Relaxed point defects in CuSCaSrScO3 (P4/nmm)

Each is one defect in a periodic cell, named by the atoms that it adds and removes. Nearby atoms may have rearranged, and its site needn't be the most stable one. Unless it was free, the lattice is the bulk crystal's, which may come from another functional.

Sr in place of one O atom (Ca16Cu16O47S16Sc16Sr17, charge +3, atomic moments summing to 0.3 μB), relaxed in r2SCAN:
128
Lattice="7.9898 7.9898 0 -7.9898 7.9898 0 0 0 14.9565" pbc="T T T"
Cu -0.99 0.999 -0.001
Cu -1.017 8.99 0.009
Cu 3.06 8.989 0.007
S -2.98 4.978 1.299
S 0.993 4.973 1.286
S 5.01 5.011 1.299
S 1.037 8.99 1.313
S 0.993 13.005 1.286
S -3.041 8.989 1.396
S 5.107 8.989 1.435
S 0.946 0.998 1.482
Ca -0.999 3.204 2.521
Ca -0.999 14.774 2.521
Ca 2.976 3.027 2.611
Ca -5.013 6.961 2.611
Ca -0.985 7.068 2.631
Ca -0.985 10.91 2.63
Ca 3.106 7.077 2.66
Ca 3.106 10.9 2.66
O -4.963 4.967 3.901
O 3.027 5.021 3.902
O 1.081 7.038 3.918
O 1.081 10.939 3.918
O 0.887 3.019 4.015
O -0.977 5.155 4.009
O -3.075 7.024 3.961
O -3.075 10.954 3.959
O -0.977 12.823 4.008
O 0.888 14.958 4.014
O -2.798 2.984 4.074
O 5.191 7.003 4.074
O -0.987 8.989 4.073
O 3.098 8.989 4.116
Sc 0.928 0.999 4.229
Sc 1.064 5.079 4.244
Sc 1.065 12.899 4.244
Sc -3.004 5.04 4.268
Sc 1.052 8.989 4.334
Sc -3.004 12.936 4.268
O -5.086 8.989 4.406
Sc -3.023 8.99 4.366
Sc 5.091 8.989 4.562
O -0.886 0.998 5.119
Sr -0.943 3.524 5.914
Sr -0.941 14.452 5.914
Sr -4.883 6.916 6.125
Sr -0.98 7.108 6.113
Sr -0.983 10.87 6.113
Sr -4.882 11.062 6.125
Sr 2.951 7.025 6.19
Sr 2.954 10.951 6.19
O -3.015 5.103 6.304
O 1.078 5.093 6.289
O -3.015 12.875 6.304
O 1.079 12.882 6.289
O -2.845 8.99 6.389
O 0.978 8.991 6.372
O 4.664 8.988 6.575
Sr 6.894 8.989 7.524
O -0.983 3.333 8.367
O -0.983 14.645 8.367
O -4.872 7.023 8.599
O -0.98 6.968 8.564
O 2.838 6.996 8.642
O -4.875 10.956 8.599
O -0.976 11.011 8.564
O 2.836 10.981 8.642
Sr 0.981 5.061 8.748
Sr 0.982 12.92 8.748
Sr -2.947 5.058 8.754
Sr -2.913 8.99 8.82
Sr 0.898 8.988 8.837
Sr -2.946 12.917 8.754
Sr 4.418 8.989 9.038
Sr -6.517 8.988 9.083
O 6.964 8.989 9.963
Sc -1.005 2.97 10.395
Sc 6.985 7.017 10.395
Sc -4.932 6.953 10.647
Sc -0.995 6.959 10.604
Sc -4.932 11.024 10.647
Sc -0.995 11.019 10.604
Sc 2.923 6.946 10.69
Sc 2.923 11.032 10.69
O -1 8.989 10.84
O 0.996 2.86 10.858
O -1 4.938 10.884
O -6.993 7.128 10.859
O 4.988 7.096 10.862
O -4.882 8.989 10.94
O 4.988 10.881 10.863
O -1 13.04 10.884
O 2.98 4.983 11.016
O -2.967 6.937 10.988
O 0.959 6.938 11.037
O 2.869 8.989 10.959
O -2.967 11.041 10.989
O 0.96 11.04 11.037
O 2.98 12.994 11.016
Ca -2.943 4.926 12.282
Ca 0.935 4.91 12.288
Ca 5.047 5.062 12.281
Ca -2.938 8.988 12.291
Ca 0.94 8.988 12.325
Ca 0.935 13.067 12.288
Ca -6.848 8.989 12.381
Ca 4.875 8.989 12.352
S -0.983 2.921 13.57
S -1.006 6.997 13.638
S 3.038 7.015 13.639
S 7.007 7.068 13.569
S -1.006 10.982 13.637
S 3.038 10.963 13.638
S 2.976 2.985 13.67
S -5.014 7.002 13.67
Cu -0.998 5.028 14.949
Cu 1.018 7.004 14.947
Cu 5.022 7.047 14.946
Cu -4.92 8.988 14.93
Cu 5.022 10.932 14.946
Cu 1.019 10.974 14.947
Cu -0.998 12.952 14.948
Cu 0.987 2.927 14.95
Cu 3.001 5.049 14.954
Cu -2.976 7.034 14.953
Cu -7.003 7.06 14.95
Cu -2.975 10.945 14.953
Cu 3.001 12.928 14.954

Sr in place of one O atom (Ca16Cu16O47S16Sc16Sr17, charge +1, atomic moments summing to 0.4 μB), relaxed in r2SCAN:
128
Lattice="7.9898 7.9898 0 -7.9898 7.9898 0 0 0 14.9565" pbc="T T T"
Cu -0.959 0.999 0.001
Cu -4.953 5.003 0.006
Cu -0.969 4.965 0.001
Cu 3.036 4.985 0.005
Cu -5.056 8.988 -0.001
Cu -1.011 8.989 0.005
Cu 3.065 8.989 0.004
Cu -0.971 13.014 0.001
S -2.957 4.963 1.299
S 1.015 4.951 1.288
S -3.043 8.989 1.326
S 1.038 8.989 1.291
S -2.957 13.016 1.299
S 1.014 13.027 1.288
S 0.936 0.999 1.44
S 5.106 8.989 1.41
Ca -0.975 3.135 2.587
Ca -0.994 7.042 2.613
Ca -0.993 10.935 2.614
Ca -0.975 14.843 2.587
Ca 2.927 2.939 2.687
Ca -5.062 7.05 2.687
Ca 3.108 7.056 2.657
Ca 3.108 10.921 2.657
O -4.973 4.982 3.925
O 3.017 5.006 3.926
O -3.039 7.021 3.937
O 1.067 7.032 3.869
O 1.067 10.945 3.871
O -3.039 10.956 3.935
O -0.984 5.123 3.989
O -0.982 8.988 4.042
O -0.983 12.855 3.99
O -2.85 2.988 4.075
O 0.895 3.009 4.052
O 5.139 7 4.076
O 3.07 8.988 4.072
O 0.895 14.969 4.052
O -5.034 8.989 4.183
Sc -3.009 5.043 4.286
Sc 1.051 5.073 4.255
Sc -3.001 8.989 4.34
Sc 1.045 8.988 4.294
Sc -3.009 12.934 4.286
Sc 1.051 12.905 4.255
Sc 0.957 0.999 4.562
Sc 5.051 8.989 4.581
O -0.978 0.999 5.06
Sr -0.935 3.508 5.959
Sr -0.933 14.469 5.959
Sr -0.972 7.089 6.108
Sr -0.974 10.889 6.109
Sr -4.87 6.975 6.17
Sr 2.931 7.03 6.187
Sr 2.934 10.946 6.188
Sr -4.867 11.002 6.17
O -3.007 5.14 6.312
O 0.989 5.238 6.29
O 0.982 8.99 6.344
O 0.99 12.736 6.29
O -3.008 12.839 6.312
O -2.897 8.988 6.373
O 4.614 8.988 6.574
Sr -0.985 0.999 7.503
O -1.154 3.399 8.415
O -1.153 14.578 8.415
O -4.748 7.022 8.628
O -0.981 7.008 8.574
O 2.835 6.993 8.634
O -4.75 10.956 8.628
O -0.976 10.97 8.575
O 2.832 10.984 8.634
Sr 0.945 5.013 8.726
Sr 0.947 12.967 8.726
Sr -2.976 5.072 8.756
Sr -2.882 8.991 8.825
Sr 0.911 8.988 8.826
Sr -2.975 12.903 8.757
Sr -6.438 8.988 8.95
Sr 4.476 8.989 9.013
O -0.953 0.999 9.965
Sc -1.023 2.972 10.387
Sc 6.968 7.016 10.387
Sc -0.988 6.959 10.616
Sc -0.988 11.019 10.616
Sc 2.927 6.947 10.67
Sc -4.915 6.962 10.652
Sc -4.915 11.016 10.652
Sc 2.927 11.03 10.67
O 1.005 2.924 10.804
O -6.984 7.064 10.804
O -1.015 4.945 10.902
O 4.981 7.132 10.888
O -0.968 8.989 10.869
O 2.852 8.989 10.936
O 4.981 10.845 10.888
O -1.015 13.032 10.902
O -4.964 5 11.004
O 3.026 4.988 11.004
O 0.968 6.92 11.048
O -2.95 6.964 11.038
O -4.893 8.989 10.954
O -2.95 11.014 11.038
O 0.968 11.057 11.049
Ca -2.935 4.925 12.288
Ca 0.949 4.899 12.268
Ca 5.054 5.063 12.287
Ca -6.88 8.989 12.293
Ca -2.941 8.989 12.317
Ca 0.949 8.989 12.328
Ca 0.949 13.078 12.269
Ca 4.858 8.989 12.363
S -0.975 2.905 13.524
S 7.016 7.084 13.523
S 2.967 2.98 13.631
S -5.023 7.007 13.63
S 3.051 7.001 13.647
S 3.051 10.978 13.647
S -0.994 6.973 13.652
S -0.994 11.005 13.652
Cu 0.979 2.93 14.946
Cu -2.922 2.954 14.945
Cu -3.008 7.002 14.945
Cu 1.036 6.978 14.947
Cu 5.068 7.035 14.945
Cu -7.011 7.058 14.946
Cu -3.008 10.976 14.945
Cu 1.035 11 14.947

Sr in place of one O atom (Ca16Cu16O47S16Sc16Sr17, charge -1, atomic moments summing to 0.3 μB), loosely relaxed in r2SCAN:
128
Lattice="7.9898 7.9898 0 -7.9898 7.9898 0 0 0 14.9565" pbc="T T T"
Cu -0.996 5.059 0.001
Cu -3.061 6.988 0.003
Cu 1.005 7.003 0.001
Cu 2.996 8.927 0.019
Cu -3.069 11.055 0.009
Cu -0.998 12.916 0.002
Cu -0.697 0.954 0.099
Cu 5.069 7.646 0.135
Cu 5.082 10.15 0.095
S -2.988 4.905 1.235
S 4.991 5.188 1.197
S 0.994 4.966 1.278
S -2.974 9.019 1.279
S 0.981 8.976 1.263
S 0.99 12.998 1.273
S -6.759 8.987 1.352
S 5.816 8.999 2.046
Ca -0.902 3.272 2.595
Ca -0.97 7.073 2.618
Ca -0.964 10.914 2.609
Ca 3.226 10.883 2.644
Ca -0.903 14.719 2.603
Ca 2.931 2.942 2.679
Ca -5.041 7.057 2.678
Ca 3.21 7.098 2.655
O 1.122 7.05 3.837
O -3.026 10.944 3.847
O 1.144 10.939 3.812
O -4.947 5.032 3.942
O 3.04 4.983 3.941
O -3.011 7.055 3.871
O -0.957 5.172 4.008
O -0.956 12.803 4.008
O 0.906 3.025 4.081
O -0.948 9.007 4.062
O 3.137 8.987 4.062
O 0.901 14.961 4.081
O -5.033 8.992 4.211
O -2.856 3.048 4.262
Sc -2.986 5.085 4.309
Sc 1.081 5.107 4.279
O 5.153 6.947 4.255
Sc -2.989 9.001 4.329
Sc 1.096 8.998 4.293
Sc -2.987 12.903 4.312
Sc 1.087 12.877 4.27
Sc 0.929 1.002 4.561
Sc 5.16 8.991 4.597
O -0.928 1.007 5.27
Sr -0.933 3.539 6.005
Sr -0.928 14.442 5.998
Sr -0.969 7.108 6.135
Sr -0.948 10.88 6.142
Sr -4.861 7.006 6.162
Sr 3.006 7.07 6.179
Sr 3.005 10.921 6.182
Sr -4.878 10.979 6.169
O -2.957 5.26 6.321
O 1.001 5.274 6.296
O -2.892 9.005 6.348
O 1.027 8.999 6.328
O -2.958 12.715 6.32
O 1.01 12.717 6.29
O 4.628 8.991 6.619
Sr 6.971 8.983 7.611
O -1.228 14.636 8.45
O -1.284 3.318 8.451
O -4.841 7.044 8.606
O -1.003 7.032 8.555
O 2.881 6.991 8.593
O -4.806 10.903 8.602
O -1.027 10.949 8.561
O 2.918 11.021 8.607
Sr 0.98 5.029 8.763
Sr -3.022 5.109 8.8
Sr -2.885 8.996 8.835
Sr 0.916 8.992 8.835
Sr -3.001 12.869 8.795
Sr 0.999 12.973 8.76
Sr -6.428 8.985 8.891
Sr 4.41 9.006 9.04
O -0.69 0.998 10.183
Sc -1.087 2.992 10.424
Sc 6.91 6.992 10.427
Sc 2.906 6.922 10.642
Sc -1.023 6.979 10.596
Sc -4.958 11.007 10.646
Sc -1.014 11.005 10.601
Sc -4.951 6.971 10.66
Sc 2.906 11.064 10.666
O 0.961 3.184 10.761
O -4.659 5.017 10.832
O 3.31 4.977 10.794
O 0.943 6.62 10.774
O -2.979 7.302 10.846
O 2.639 8.993 10.839
O 0.948 11.384 10.762
O 0.968 14.803 10.778
O -1.277 4.966 10.927
O 4.947 7.294 10.916
O -0.695 8.994 10.857
O -2.979 10.72 10.878
O -1.272 13.016 10.938
O -5.166 8.993 10.991
O 4.951 10.68 10.953
Ca 0.895 0.989 12.179
Ca 0.828 4.92 12.296
Ca -3.039 8.997 12.347
Ca 0.833 13.059 12.309
Ca -3.004 4.834 12.405
Ca 4.97 5.107 12.379
Ca 0.954 8.969 12.401
Ca 4.699 8.97 12.452
S 2.735 6.832 13.409
S 2.742 11.13 13.43
S 2.969 3.01 13.54
S -5.008 6.976 13.543
S -1.035 2.898 13.62
S -1.07 6.979 13.559
S 6.978 7.079 13.585
S -1.073 10.984 13.578
Cu 0.994 2.96 14.878
Cu 2.977 4.984 14.945
Cu -6.964 6.992 14.904
Cu -0.998 8.95 14.942
Cu -4.931 8.986 14.858
Cu 1.002 10.926 14.95
Cu 3.004 12.968 14.953

Sr in place of one O atom (Ca16Cu16O47S16Sc16Sr17, charge -3, atomic moments summing to 0.5 μB), loosely relaxed in r2SCAN:
128
Lattice="7.9898 7.9898 0 -7.9898 7.9898 0 0 0 14.9565" pbc="T T T"
Cu -4.922 5.001 -0.001
Cu -0.988 5.067 0.008
Cu -0.984 12.85 0.001
Cu -0.675 1.015 0.11
S 1.048 5.013 1.343
S 4.974 4.975 1.33
S -2.968 8.969 1.323
S 1.011 8.965 1.267
S 1.047 12.968 1.34
S -2.994 4.996 1.368
S -6.762 9.002 1.388
S 5.739 9.028 1.985
Ca -0.943 14.729 2.532
Ca -0.878 3.235 2.603
Ca -0.976 7.049 2.63
Ca 3.159 7.056 2.602
Ca -0.984 10.92 2.598
Ca 3.222 10.857 2.597
Ca 2.952 2.971 2.693
Ca -4.998 7.059 2.689
O 1.197 10.947 3.84
O 1.063 7.041 3.882
O -3.052 10.95 3.923
O 3.029 5.025 4.046
O -0.962 5.11 4.013
O -2.945 7.054 3.97
O 3.108 8.931 3.976
O -0.945 9.053 4.047
O -0.959 12.777 4.008
O 0.85 14.966 4.016
O 0.964 3.028 4.075
O -4.948 5.13 4.061
O 5.184 6.945 4.172
O -5.01 8.951 4.197
Sc 1.082 12.898 4.237
O -2.962 3.039 4.256
Sc -2.975 5.065 4.333
Sc 1.056 5.086 4.316
Sc 1.089 9 4.281
Sc -2.985 12.919 4.312
Sc -2.98 9.009 4.354
Sc 0.957 0.99 4.546
Sc 5.125 8.98 4.534
O -0.941 1.08 5.136
Sr -0.889 14.447 5.934
Sr -0.974 3.511 6.098
Sr -4.864 6.956 6.144
Sr -0.97 7.099 6.116
Sr 2.975 7.052 6.132
Sr -0.962 10.916 6.134
Sr 2.973 10.941 6.145
Sr -4.866 11.005 6.176
O 0.946 5.299 6.328
O 1.023 9.042 6.323
O 0.992 12.725 6.28
O -2.944 12.792 6.336
O -2.917 5.258 6.356
O -2.88 9.032 6.368
O 4.544 8.929 6.51
Sr 7.028 8.871 7.463
O -1.851 2.957 8.382
O -1.114 14.621 8.44
O -1.031 7.142 8.515
O -4.834 6.925 8.589
O 2.87 6.964 8.562
O -4.683 10.988 8.608
O -1.018 10.958 8.577
O 2.77 11.022 8.611
Sr 0.978 13.088 8.738
Sr -3.088 4.982 8.813
Sr 1.091 5.012 8.768
Sr 5.013 5.02 8.789
Sr -6.344 9.02 8.848
Sr -2.86 9.038 8.798
Sr 0.878 9.022 8.818
Sr 4.413 9.132 8.877
Sc -1.058 2.786 10.314
Sc -1.043 6.93 10.512
Sc 6.968 7.166 10.453
O -0.952 4.869 10.631
Sc -4.942 6.98 10.626
Sc 2.908 6.97 10.608
Sc -4.918 11.009 10.639
Sc -1.037 11.064 10.607
O 1.006 2.85 10.748
Sc 2.864 11.044 10.677
O 2.882 4.988 10.809
O 4.939 7.03 10.825
O -6.987 7.157 10.807
O -4.748 8.99 10.823
O -1.102 8.988 10.835
O 0.907 6.993 10.855
O 2.833 8.997 10.863
O 4.904 10.966 10.917
O 2.864 13.01 10.889
O -0.974 13.092 10.899
O -2.977 6.821 11.002
O 0.895 10.974 10.992
O -2.972 11.136 11.085
O 6.882 9.008 11.34
Ca 0.897 4.895 12.168
Ca 0.938 1.035 12.284
Ca -2.965 4.858 12.28
Ca 5.034 5.138 12.295
Ca -2.949 8.976 12.291
Ca 0.895 8.958 12.258
Ca 4.842 9 12.259
Ca 0.923 13.081 12.267
S 2.767 6.788 13.418
S 2.957 2.973 13.548
S 2.827 11.163 13.503
S -5.001 7.017 13.568
S -1.053 6.961 13.558
S -1.055 10.93 13.628
S -1.011 3.077 13.752
S -1.005 14.893 13.788
Cu 1.056 3.018 14.945
Cu 3.056 4.991 14.905
Cu -3.012 6.933 14.947
Cu 0.985 7.009 14.892
Cu 5.119 7.785 14.876
Cu -0.993 8.922 14.948
Cu 3.001 8.929 14.869
Cu -4.907 8.991 14.886
Cu 5.074 10.218 14.85
Cu 0.998 10.925 14.907
Cu -3.063 10.991 14.942
Cu -6.919 6.992 14.952

Sr in place of one S atom (Ca16Cu16O48S15Sc16Sr17, charge +2), loosely relaxed in r2SCAN:
128
Lattice="7.9898 7.9898 0 -7.9898 7.9898 0 0 0 14.9565" pbc="T T T"
Cu -1.026 5.143 0.008
Cu 1.052 7.084 0.008
Cu -0.941 8.992 -0.001
Cu 1.015 10.922 0.012
Cu -1.07 12.857 -0.001
Cu 3.007 12.9 0.001
Cu 1.483 3.12 0.1
Cu -5.211 8.966 0.117
Sr -0.018 0.908 1.159
S 0.968 5.01 1.316
S 0.948 12.962 1.33
S -3.009 5.052 1.391
S -2.966 8.993 1.385
S 1.006 8.996 1.394
S -3.01 12.925 1.394
S 4.731 8.884 1.527
Ca -4.951 6.981 2.689
Ca 2.988 6.959 2.716
Ca -0.996 7.068 2.727
Ca -1.009 10.907 2.727
Ca -4.959 10.983 2.711
Ca 3.013 10.987 2.711
Ca -1.101 3.333 2.769
Ca -1.168 14.622 2.796
O -0.933 1.002 3.445
O 0.903 14.983 3.887
O 0.916 2.992 4.005
O -4.989 5 4.034
O 2.997 4.988 4.041
O -3.021 7.013 4.056
O 1.045 6.997 4.061
O -5.074 8.973 4.087
O -3.032 10.951 4.064
O 1.053 10.984 4.064
O -2.927 3.033 4.152
O -1.004 5.111 4.177
O 5.066 6.945 4.231
O -0.999 8.991 4.155
O 3.082 8.987 4.23
O -1.014 12.851 4.188
Sc 5.111 8.989 4.327
Sc 0.928 0.988 4.402
Sc 1.017 4.999 4.416
Sc -3.036 8.982 4.425
Sc 1.038 8.991 4.407
Sc 1.016 12.987 4.384
Sc -3.021 5.051 4.464
Sc -3.033 12.907 4.491
Sr 3.008 6.976 6.129
Sr 3.012 11.011 6.12
Sr -0.996 3.05 6.226
Sr 2.987 2.997 6.21
Sr -4.992 6.979 6.206
Sr -0.979 7.05 6.165
Sr -0.988 10.925 6.159
Sr -1.003 14.928 6.235
O 5.353 9.018 6.337
O 0.772 0.953 6.373
O 1.104 4.975 6.411
O -3.01 8.989 6.436
O 0.95 8.976 6.413
O 1.101 13.074 6.385
O -3.101 5.06 6.451
O -3.111 12.851 6.471
O 3.099 7.105 8.51
O 3.063 10.906 8.509
O -0.924 11.07 8.548
O -0.955 3.139 8.596
O -0.963 6.905 8.558
O -5.086 7.108 8.583
O -5.12 10.839 8.579
O -0.982 14.839 8.597
Sr 5.011 8.988 8.733
Sr -2.95 5.025 8.845
Sr 0.983 4.99 8.819
Sr -6.983 8.984 8.82
Sr 1.045 9.002 8.812
Sr 0.987 12.976 8.799
Sr -3.058 8.977 8.855
Sr -2.953 12.966 8.855
Sc 3.023 6.993 10.512
Sc 3.017 10.994 10.513
Sc -0.974 3.022 10.6
Sc 2.973 2.98 10.587
Sc -5.015 7.007 10.594
Sc -0.975 6.995 10.566
Sc -0.975 10.983 10.554
Sc -0.98 14.959 10.6
O -4.994 4.996 10.83
O 2.998 4.995 10.788
O -2.992 6.998 10.825
O 6.981 8.991 10.804
O -2.991 10.981 10.792
O -2.98 3.031 10.903
O 1.03 7.004 10.851
O 5.009 6.962 10.929
O -0.983 8.99 10.877
O 3.006 8.994 10.853
O 1.028 10.976 10.863
O 0.996 3.001 11.035
O -0.974 5.009 10.998
O -4.99 8.988 10.979
O -0.983 12.969 10.983
O 0.994 14.98 11.014
Ca 4.943 8.991 12.059
Ca -2.992 5.043 12.22
Ca 1.019 8.99 12.228
Ca -2.994 12.947 12.232
Ca 1.019 12.925 12.245
Ca 1.039 5.042 12.265
Ca -6.962 8.996 12.316
Ca -2.966 8.999 12.254
S -4.81 11.076 13.54
S -4.827 6.954 13.577
S -0.953 7.017 13.592
S 2.989 6.993 13.577
S -0.958 10.968 13.583
S 2.979 10.98 13.588
S -0.946 2.884 13.808
S 7.058 7.086 13.8
Cu 5.791 9.08 14.566
Cu -3.017 3.37 14.766
Cu -6.65 6.741 14.866
Cu 4.981 6.778 14.864
Cu 3.07 9.001 14.853
Cu -2.93 10.855 14.942
Cu 3.048 5.094 14.95
Cu -2.927 7.126 14.953

Sr in place of one S atom (Ca16Cu16O48S15Sc16Sr17, charge +4), loosely relaxed in r2SCAN:
128
Lattice="7.9898 7.9898 0 -7.9898 7.9898 0 0 0 14.9565" pbc="T T T"
Cu 1.004 7.066 0
Cu -0.935 8.989 0.009
Cu 2.928 8.989 0.007
Cu 1.004 10.913 -0.001
Sr 0.876 0.993 1.119
S -3.001 5.014 1.366
S 0.98 8.988 1.444
S -3.002 12.961 1.367
S 0.985 5.233 1.468
S -2.806 8.988 1.468
S 4.719 8.991 1.476
S 0.985 12.741 1.467
Ca -1.192 3.188 2.672
Ca 6.793 6.8 2.67
Ca -4.806 6.857 2.688
Ca -4.811 11.12 2.69
Ca -0.97 7.025 2.775
Ca 2.963 7.013 2.769
Ca -0.972 10.952 2.774
Ca 2.964 10.966 2.769
O -0.952 0.999 3.525
O -6.999 7.066 3.536
O 0.99 2.923 3.558
O -5.04 8.988 3.742
O -2.999 3.01 4.124
O -4.986 5.021 4.102
O -1.008 4.985 4.125
O 3.004 4.969 4.101
O -2.978 6.987 4.125
O 4.989 6.979 4.124
O -2.982 10.99 4.125
O -1.009 12.993 4.123
O 1.005 6.953 4.213
O -1.016 8.99 4.191
O 3.029 8.99 4.203
O 1.006 11.027 4.214
Sc 0.974 0.996 4.29
Sc 1 4.907 4.343
Sc 5.068 8.989 4.334
Sc 0.999 13.074 4.338
Sc -3.05 8.988 4.388
Sc -3 5.001 4.484
Sc 1.005 8.99 4.461
Sc -3.001 12.976 4.483
Sr -0.988 6.994 6.133
Sr 2.995 6.989 6.126
Sr -0.992 10.984 6.133
Sr 3.001 10.988 6.127
Sr -1.04 3.023 6.229
Sr -4.958 6.968 6.215
Sr 6.951 6.963 6.227
Sr -4.957 11.006 6.217
O 0.924 0.994 6.266
O 5.245 8.986 6.348
O 1.004 13.264 6.348
O 1.006 4.714 6.351
O -3.197 8.985 6.391
O -3.017 4.999 6.463
O 4.97 4.991 6.463
O 0.99 8.991 6.455
O -1.026 6.905 8.531
O 3.046 6.955 8.528
O 3.046 11.022 8.527
O -1.024 11.068 8.529
O -0.973 2.967 8.601
O 7.015 7.019 8.601
O -5.058 7.062 8.592
O -5.06 10.909 8.592
Sr 0.985 0.999 8.734
Sr -2.991 4.989 8.838
Sr 0.989 4.958 8.759
Sr -3.033 8.99 8.792
Sr 1.009 8.988 8.83
Sr 5.009 8.993 8.758
Sr -2.993 12.98 8.839
Sr 0.987 13.017 8.758
Sc -1.009 6.973 10.529
Sc 3.004 6.977 10.529
Sc -1.008 11.003 10.527
Sc 3.004 10.999 10.527
Sc -0.993 2.981 10.596
Sc 2.97 2.974 10.587
Sc -5.019 7.011 10.588
Sc 6.997 7.004 10.597
O 0.998 6.994 10.837
O -0.998 8.988 10.807
O 2.99 8.988 10.826
O 0.998 10.981 10.837
O -4.994 5.008 10.927
O 2.995 4.978 10.925
O -3.011 6.989 10.922
O -3.011 10.986 10.922
O -2.993 3.007 10.952
O 0.99 3.002 11.01
O -1.01 4.981 10.959
O 4.997 6.98 10.95
O -4.99 8.987 11.021
O 6.973 8.988 11.003
O -1.011 12.994 10.958
O 0.99 14.974 11.008
Ca -3.007 5.005 12.236
Ca 0.998 5.072 12.19
Ca -2.917 8.988 12.186
Ca 0.995 8.988 12.2
Ca 4.903 8.988 12.184
Ca 0.998 12.904 12.189
Ca -3.008 12.97 12.234
Ca 0.993 0.998 12.255
S -0.97 7.022 13.576
S 2.967 7.015 13.583
S -0.971 10.954 13.575
S 2.965 10.962 13.581
S -0.887 2.876 13.929
S 2.887 2.905 13.895
S -5.102 7.086 13.899
S 7.103 7.108 13.927
Cu 4.906 6.848 14.849
Cu -3.088 3.131 14.851
Cu 1.005 3.708 14.863
Cu -2.877 6.925 14.868
Cu -4.336 8.991 14.873
Cu 6.204 8.985 14.866
Cu -2.879 11.053 14.865
Cu 1.005 14.266 14.861
Cu -1.065 5.132 14.953
Cu 3.063 5.124 14.954
Cu -1.065 12.844 14.952
Cu 3.064 12.853 14.954

Sr in place of one S atom (Ca16Cu16O48S15Sc16Sr17, charge +3, atomic moments summing to 0.5 μB), loosely relaxed in r2SCAN:
128
Lattice="7.9898 7.9898 0 -7.9898 7.9898 0 0 0 14.9565" pbc="T T T"
Cu 1.334 3.131 0.005
Cu -0.932 5.133 0.005
Cu 2.945 5.137 -0.001
Cu 1.007 7.058 0
Cu -0.933 8.997 0.009
Cu -4.826 9.268 0.006
Sr 0.474 0.518 1.255
S -2.951 5.049 1.416
S 0.991 5.01 1.384
S -2.966 8.988 1.395
S 0.978 8.957 1.423
S -3.061 12.915 1.367
S 4.723 8.824 1.503
S 0.881 12.727 1.467
Ca 3.035 3.042 2.732
Ca -1.062 3.217 2.702
Ca 6.673 6.672 2.745
Ca -4.795 6.929 2.693
Ca 2.943 6.97 2.748
Ca -1.022 10.94 2.748
Ca 3.002 10.99 2.72
Ca -0.961 7.04 2.76
O -0.931 0.969 3.429
O -7.036 7.052 3.458
O 0.945 2.945 4.05
O -5.058 8.941 4.021
O -2.942 3.021 4.077
O -4.976 5.041 4.067
O -0.99 5.047 4.134
O 2.977 4.98 4.063
O -2.96 7.003 4.116
O 1.025 6.998 4.148
O -1.003 9.016 4.14
O -3.026 10.97 4.087
O 4.98 6.96 4.23
O 3.054 9.027 4.208
O 1.027 11.042 4.168
O -1.037 12.96 4.221
Sc 5.089 8.999 4.314
Sc 1.002 13.074 4.305
Sc 0.938 0.945 4.379
Sc 1.001 4.975 4.434
Sc -3.029 8.991 4.426
Sc 1.021 9.019 4.43
Sc 4.931 4.939 4.518
Sc -2.985 5.015 4.453
Sr 2.972 6.997 6.139
Sr -0.994 10.961 6.139
Sr 3.016 11.033 6.103
Sr -1.017 3.046 6.213
Sr 2.989 2.995 6.214
Sr -4.959 6.979 6.213
Sr -0.968 7.041 6.167
O -7.174 8.802 6.34
O 5.327 9.047 6.326
O 1.073 13.258 6.324
Sr -1.048 14.925 6.25
O 1.06 4.949 6.432
O -3.053 4.971 6.441
O -3.037 9.011 6.429
O 0.931 8.983 6.432
O 4.846 4.889 6.49
O 3.109 7.138 8.52
O 3.025 10.982 8.512
O -0.907 11.135 8.52
O -0.931 3.04 8.588
O -1.069 6.888 8.555
O -4.994 7.07 8.587
O -5.156 10.804 8.571
O -1.04 14.906 8.605
Sr 5.01 9 8.736
Sr 0.981 13.013 8.742
Sr -2.964 5.017 8.822
Sr 0.965 4.97 8.826
Sr -7.008 8.966 8.779
Sr -3.054 8.977 8.828
Sr 1.052 9.025 8.816
Sr -2.972 12.987 8.857
Sc 3.011 7.012 10.518
Sc -0.987 11.004 10.519
Sc 3.023 11.008 10.52
Sc -0.98 2.997 10.59
Sc 2.962 2.968 10.571
Sc -5.006 7.01 10.587
Sc -0.997 6.995 10.554
Sc -1.002 14.975 10.607
O 2.99 4.996 10.764
O 1.009 7.008 10.831
O -0.99 9.001 10.813
O -3.002 10.984 10.784
O 1.021 10.986 10.844
O -2.979 3.02 10.925
O -4.977 5.01 10.909
O -3.002 7.011 10.937
O 2.995 9.014 10.873
O 6.983 8.988 10.914
O 0.993 14.971 10.947
O 0.99 3.004 11.022
O -0.984 4.996 10.963
O 4.991 6.981 10.963
O -4.994 8.982 11.012
O -1.012 12.981 10.977
Ca -2.974 5.038 12.212
Ca 1.033 5.05 12.233
Ca 4.969 4.974 12.224
Ca -2.949 9.023 12.227
Ca 1.004 8.997 12.212
Ca 4.923 8.997 12.158
Ca 1.007 12.902 12.162
Ca 1 1 12.276
S -0.988 7.014 13.586
S 2.951 7.032 13.571
S -0.957 10.935 13.559
S 3.032 11.028 13.635
S -4.851 11.111 13.562
S 7.051 7.06 13.826
S -0.823 2.879 13.88
S -5.1 7.148 13.873
Cu -2.924 3.355 14.781
Cu 6.086 9.11 14.779
Cu 1.045 14.145 14.763
Cu -4.74 5.051 14.858
Cu 4.917 6.85 14.861
Cu -2.872 7.06 14.949
Cu -2.86 10.927 14.944
Cu 1.027 10.922 14.945
Cu -1.156 12.865 14.89
Cu 2.987 9.057 14.952
